Relaxed structures from a DFT study of Zr substituting for Ni at the Σ3 (112)[1-10] symmetric tilt grain boundary in CsCl-type NiAl

They can include metastable forms and reference structures, such as a clean host or a free molecule. Learned potentials proposed many of the starting structures, and made any amorphous part.

A slab (Al88Ni87Zr), relaxed in r2SCAN with the first 24 atoms held:
176
Lattice="8.0999 4.9602 0 -8.0999 4.9602 0 0 0 37.57" pbc="T T F"
Al -3.037 2.486 18.064
Al 1.013 2.486 18.064
Ni -7.087 4.933 18.107
Ni -3.037 4.933 18.107
Ni 1.013 4.933 18.107
Ni 5.063 4.933 18.107
Al -3.037 7.446 18.064
Al 1.013 7.446 18.064
Al -1.012 0.849 19.371
Ni -5.062 3.335 19.375
Ni -1.012 3.335 19.375
Ni 3.038 3.335 19.375
Al -5.062 5.809 19.371
Al -1.012 5.809 19.371
Al 3.038 5.809 19.371
Ni -1.012 8.295 19.375
Ni -7.087 4.955 20.629
Ni -3.037 4.955 20.629
Ni 1.013 4.955 20.629
Ni 5.063 4.955 20.629
Al -3.037 2.508 20.678
Al 1.013 2.507 20.678
Al -3.037 7.468 20.678
Al 1.013 7.468 20.678
Zr -3.035 6.406 5.932
Al -3.039 3.815 6.414
Al 5.058 4.142 6.428
Al 1.001 4.095 6.49
Al 1.022 9.055 6.492
Ni 1.062 1.566 6.633
Ni 0.961 6.527 6.634
Ni 5.061 6.462 6.717
Al -0.981 2.442 7.519
Ni -5.016 4.974 7.524
Ni -1.06 4.973 7.524
Al 3.003 7.403 7.521
Al 3.021 2.504 7.584
Ni 3.019 4.976 7.629
Ni 7.101 4.975 7.627
Al -0.997 7.464 7.588
Al 1.027 0.804 8.828
Ni -3.038 3.286 8.797
Ni 1.008 3.292 8.809
Ni 5.062 3.291 8.762
Al -3.038 5.783 8.752
Al 0.996 5.764 8.829
Ni 1.017 8.253 8.81
Al 5.061 5.757 8.881
Al -5.057 4.145 9.915
Al -1.018 4.145 9.915
Ni -1.001 1.68 9.97
Al 3.034 4.141 9.952
Ni -5.062 6.629 9.966
Ni -1.015 6.629 9.968
Ni 3.024 6.641 9.97
Al -1.011 9.102 9.951
Al -3.038 2.475 11.134
Al 1.017 2.477 11.139
Ni -7.08 4.949 11.14
Ni -3.037 4.949 11.096
Ni 1.005 4.949 11.142
Al -3.038 7.433 11.119
Al 1.007 7.437 11.141
Ni 5.062 4.937 11.155
Al -1.01 0.828 12.3
Ni -5.062 3.303 12.277
Ni -1.013 3.303 12.276
Ni 3.042 3.303 12.293
Al -5.056 5.785 12.293
Al -1.019 5.786 12.293
Al 3.035 5.788 12.299
Ni -1.017 8.263 12.294
Al -3.037 4.143 13.45
Ni 1.019 1.666 13.482
Al 1.012 4.142 13.465
Al 5.063 4.141 13.472
Ni -3.038 6.624 13.474
Ni 1.006 6.626 13.482
Ni 5.062 6.627 13.483
Al 1.013 9.102 13.464
Al -1.011 2.484 14.642
Al 3.04 2.482 14.648
Ni -5.057 4.965 14.625
Ni -1.017 4.965 14.626
Ni 3.036 4.969 14.634
Ni 7.089 4.968 14.634
Al -1.014 7.442 14.648
Al 3.037 7.444 14.642
Al 1.016 0.83 15.807
Ni -3.037 3.329 15.784
Ni 1.013 3.326 15.787
Ni 5.063 3.327 15.794
Al -3.037 5.791 15.805
Al 1.009 5.79 15.807
Al 5.063 5.792 15.808
Ni 1.013 8.286 15.788
Ni -1.012 1.65 17.015
Al -5.062 4.141 16.984
Al -1.012 4.141 16.985
Al 3.037 4.141 16.987
Ni -5.061 6.611 17.019
Ni -1.014 6.611 17.019
Ni 3.037 6.61 17.015
Al -1.011 9.101 16.987
Ni -1.012 1.669 21.723
Ni -5.062 6.629 21.722
Ni -1.012 6.629 21.722
Ni 3.038 6.629 21.723
Al -5.062 4.16 21.757
Al -1.012 4.16 21.757
Al 3.038 4.16 21.757
Al -1.012 9.12 21.757
Al 1.013 0.85 22.933
Al -3.037 5.81 22.933
Al 1.013 5.81 22.933
Al 5.063 5.81 22.933
Ni -3.037 3.346 22.957
Ni 1.013 3.346 22.957
Ni 5.063 3.347 22.957
Ni 1.013 8.307 22.957
Al -1.012 2.503 24.09
Al 3.038 2.503 24.09
Ni -5.061 4.99 24.106
Ni -1.012 4.99 24.106
Ni 3.038 4.989 24.106
Ni 7.088 4.99 24.106
Al -1.012 7.463 24.09
Al 3.038 7.463 24.09
Ni 1.013 1.689 25.272
Al -3.037 4.168 25.287
Al 1.013 4.168 25.287
Al 5.063 4.168 25.287
Ni -3.037 6.649 25.272
Ni 1.013 6.649 25.272
Ni 5.063 6.649 25.272
Al 1.013 9.129 25.287
Al -1.012 0.848 26.434
Ni -5.062 3.314 26.431
Ni -1.012 3.314 26.431
Ni 3.038 3.314 26.431
Al -5.062 5.808 26.434
Al -1.012 5.809 26.434
Al 3.038 5.809 26.434
Ni -1.012 8.274 26.431
Al -3.037 2.521 27.634
Al 1.013 2.521 27.634
Ni -7.087 5.019 27.626
Ni -3.037 5.019 27.626
Ni 1.013 5.019 27.626
Ni 5.063 5.019 27.626
Al -3.037 7.481 27.634
Al 1.013 7.481 27.634
Al -5.063 4.145 28.73
Al -1.013 4.145 28.73
Al 3.037 4.145 28.73
Al -1.013 9.105 28.73
Ni -1.012 1.666 28.764
Ni -5.062 6.626 28.764
Ni -1.012 6.626 28.764
Ni 3.038 6.626 28.764
Ni -3.039 3.359 29.966
Ni 1.011 3.359 29.966
Ni 5.061 3.359 29.966
Ni 1.011 8.319 29.966
Al 1.012 0.858 30.068
Al -3.038 5.818 30.068
Al 1.012 5.818 30.068
Al 5.062 5.818 30.068
Ni -5.063 4.914 30.918
Ni -1.013 4.914 30.918
Ni 3.037 4.914 30.918
Ni 7.087 4.914 30.918
Al -1.013 2.483 31.067
Al 3.037 2.483 31.067
Al -1.013 7.443 31.067
Al 3.037 7.443 31.067

A slab (Al88Ni87Zr), relaxed in r2SCAN with the first 24 atoms held:
176
Lattice="8.0999 4.9602 0 -8.0999 4.9602 0 0 0 37.57" pbc="T T F"
Al -3.037 2.486 18.064
Al 1.013 2.486 18.064
Ni -7.087 4.933 18.107
Ni -3.037 4.933 18.107
Ni 1.013 4.933 18.107
Ni 5.063 4.933 18.107
Al -3.037 7.446 18.064
Al 1.013 7.446 18.064
Al -1.012 0.849 19.371
Ni -5.062 3.335 19.375
Ni -1.012 3.335 19.375
Ni 3.038 3.335 19.375
Al -5.062 5.809 19.371
Al -1.012 5.809 19.371
Al 3.038 5.809 19.371
Ni -1.012 8.295 19.375
Ni -7.087 4.955 20.629
Ni -3.037 4.955 20.629
Ni 1.013 4.955 20.629
Ni 5.063 4.955 20.629
Al -3.037 2.508 20.678
Al 1.013 2.507 20.678
Al -3.037 7.468 20.678
Al 1.013 7.468 20.678
Al -3.039 4.103 6.502
Al 1.011 4.103 6.502
Al 5.061 4.103 6.502
Al 1.011 9.063 6.502
Ni 1.011 1.574 6.65
Ni -3.039 6.534 6.65
Ni 1.011 6.534 6.65
Ni 5.061 6.534 6.65
Al -1.014 2.48 7.501
Al 3.036 2.48 7.501
Al -1.014 7.44 7.501
Al 3.036 7.44 7.501
Ni -5.064 4.982 7.604
Ni -1.014 4.981 7.604
Ni 3.036 4.981 7.604
Ni 7.086 4.981 7.604
Al 1.012 0.807 8.839
Ni -3.038 3.287 8.804
Ni 1.012 3.287 8.804
Ni 5.062 3.287 8.804
Al -3.038 5.767 8.839
Al 1.012 5.767 8.839
Al 5.062 5.767 8.839
Ni 1.012 8.247 8.804
Ni -1.013 1.682 9.945
Al -5.063 4.146 9.934
Al -1.013 4.146 9.934
Al 3.037 4.146 9.934
Ni -5.062 6.643 9.945
Ni -1.013 6.643 9.945
Ni 3.037 6.643 9.945
Al -1.013 9.106 9.934
Al -3.038 2.472 11.135
Al 1.012 2.472 11.135
Ni -7.087 4.943 11.143
Ni -3.037 4.943 11.143
Ni 1.013 4.943 11.143
Ni 5.063 4.943 11.144
Al -3.038 7.433 11.135
Al 1.012 7.432 11.135
Al -1.012 0.829 12.291
Ni -5.062 3.303 12.278
Ni -1.012 3.303 12.278
Ni 3.038 3.303 12.278
Al -5.062 5.79 12.291
Al -1.012 5.79 12.291
Al 3.038 5.79 12.291
Ni -1.012 8.263 12.278
Ni 1.013 1.665 13.48
Al -3.037 4.14 13.465
Al 1.013 4.14 13.465
Al 5.063 4.14 13.465
Ni -3.037 6.625 13.48
Ni 1.013 6.625 13.48
Ni 5.063 6.626 13.48
Al 1.013 9.1 13.465
Al -1.012 2.484 14.644
Al 3.038 2.484 14.644
Ni -5.062 4.969 14.627
Ni -1.012 4.969 14.628
Ni 3.038 4.968 14.628
Ni 7.088 4.968 14.628
Al -1.012 7.445 14.644
Al 3.038 7.445 14.644
Al 1.013 0.831 15.806
Ni -3.037 3.327 15.788
Ni 1.014 3.328 15.789
Ni 5.063 3.328 15.789
Al -3.037 5.791 15.806
Al 1.013 5.791 15.806
Al 5.063 5.791 15.806
Ni 1.013 8.288 15.789
Ni -1.012 1.651 17.017
Al -5.062 4.141 16.985
Al -1.012 4.141 16.985
Al 3.038 4.141 16.985
Ni -5.062 6.612 17.017
Ni -1.013 6.612 17.017
Ni 3.038 6.611 17.018
Al -1.012 9.102 16.985
Ni -1.013 1.668 21.718
Ni -5.061 6.63 21.728
Ni -1.012 6.63 21.729
Ni 3.039 6.629 21.717
Al -5.065 4.162 21.756
Al -1.009 4.161 21.756
Al 3.039 4.159 21.76
Al -1.013 9.119 21.759
Al 1.008 0.848 22.934
Ni -3.037 3.349 22.937
Al -3.037 5.814 22.939
Al 1.018 5.808 22.934
Al 5.063 5.808 22.93
Ni 1.018 3.344 22.959
Ni 5.064 3.347 22.964
Ni 1.009 8.304 22.958
Al -1.012 2.499 24.081
Al 3.042 2.503 24.106
Ni -5.068 4.992 24.105
Ni -1.006 4.992 24.105
Ni 3.051 4.986 24.113
Ni 7.075 4.986 24.112
Al -1.015 7.463 24.107
Al 3.038 7.459 24.081
Al -3.037 4.153 25.243
Ni 1.006 1.68 25.274
Al 1.021 4.162 25.282
Al 5.063 4.156 25.313
Ni -3.037 6.638 25.303
Ni 1.02 6.64 25.274
Ni 5.062 6.633 25.26
Al 1.006 9.121 25.282
Al -1.022 0.842 26.441
Ni -5.055 3.313 26.41
Ni -1.019 3.313 26.41
Al 3.048 5.802 26.442
Ni 3.049 3.314 26.466
Al -5.066 5.821 26.452
Al -1.008 5.821 26.453
Ni -1.022 8.275 26.467
Ni -3.037 4.949 27.527
Al -3.037 2.491 27.604
Al 1.005 2.519 27.617
Ni -7.081 5.015 27.606
Ni 1.007 5.015 27.606
Al 1.022 7.479 27.617
Ni 5.063 4.984 27.698
Al -3.037 7.457 27.705
Al -5.046 4.157 28.71
Al -1.028 4.157 28.71
Ni -1.033 1.673 28.765
Al 3.032 4.148 28.766
Ni 3.06 6.634 28.765
Ni -5.083 6.673 28.843
Ni -0.991 6.673 28.844
Al -1.006 9.107 28.766
Ni -3.037 3.308 29.92
Ni 0.945 3.408 29.914
Al -3.036 5.629 29.89
Ni 1.081 8.369 29.914
Al 0.982 0.865 29.953
Al 1.045 5.825 29.953
Al 5.063 5.923 30.143
Zr 5.061 3.248 30.714
Ni -5.079 5.006 30.917
Ni -0.993 5.005 30.916
Ni 2.99 4.87 30.983
Ni 7.136 4.871 30.983
Al -0.991 2.528 31.074
Al 3.017 7.489 31.075
Al 2.509 2.434 31.411
Al -0.486 7.395 31.407
